Relaxed surfaces of CsCB4N3 (P63/mmc)

Miller indices refer to the conventional cell with roughly a = 5.1 Å, c = 11.9 Å. A slab's termination, or an adsorbate's site, needn't be the most stable one. Unless it was free, the lattice is the bulk crystal's, which may come from another functional.

A (0001) slab (16 B, 4 C, 4 Cs and 12 N atoms), relaxed in r2SCAN with the first 2 atoms held:
36
Lattice="5.1197 0 0 0 8.8676 0 0 0 28.3785" pbc="T T F"
Cs 0 0 14.189
Cs 2.56 4.434 14.189
Cs 0 0.459 8.528
N 1.284 5.326 11.114
N 3.836 5.326 11.114
B 0 6.058 11.126
B 2.56 6.056 11.067
C 2.56 7.549 11.07
C 0 3.115 11.248
N 2.56 3.113 11.177
B 1.285 3.856 11.153
B 3.835 3.856 11.153
N 0 7.553 11.177
B 1.282 8.282 11.194
B 3.837 8.282 11.194
N 1.276 0.893 11.281
N 3.844 0.893 11.281
B 0 1.644 11.315
B 2.56 1.643 11.251
C 2.56 1.319 17.13
B 0 2.791 17.128
B 2.56 2.79 17.064
N 1.284 3.541 17.098
N 3.836 3.541 17.098
B 1.275 0.578 17.226
B 3.844 0.578 17.226
N 0 1.32 17.202
B 1.277 5.019 17.185
B 3.842 5.019 17.185
N 2.56 5.748 17.201
C 0 5.752 17.309
B 0 7.245 17.312
B 2.56 7.243 17.252
N 1.276 7.975 17.265
N 3.844 7.975 17.265
Cs 2.56 3.974 19.85

A (0001) slab (8 B, 2 C, 2 Cs and 6 N atoms), relaxed in r2SCAN with the first 9 atoms held:
18
Lattice="5.1197 0 0 -2.5598 4.4338 0 0 0 25.3789" pbc="T T F"
N 1.276 0.737 11.19
N 3.844 0.737 11.19
B 0 1.476 11.19
B 2.56 1.478 11.19
C 0 2.956 11.19
N 2.56 2.961 11.19
B -1.281 3.696 11.19
B 1.281 3.696 11.19
Cs 0 0 14.189
Cs 0 0 8.294
B 1.268 0.732 17.12
B 3.852 0.732 17.12
N 0 1.471 17.098
C 2.56 1.478 17.055
B 0 2.956 17.114
B 2.56 2.97 17.12
N -1.286 3.698 17.098
N 1.286 3.698 17.098
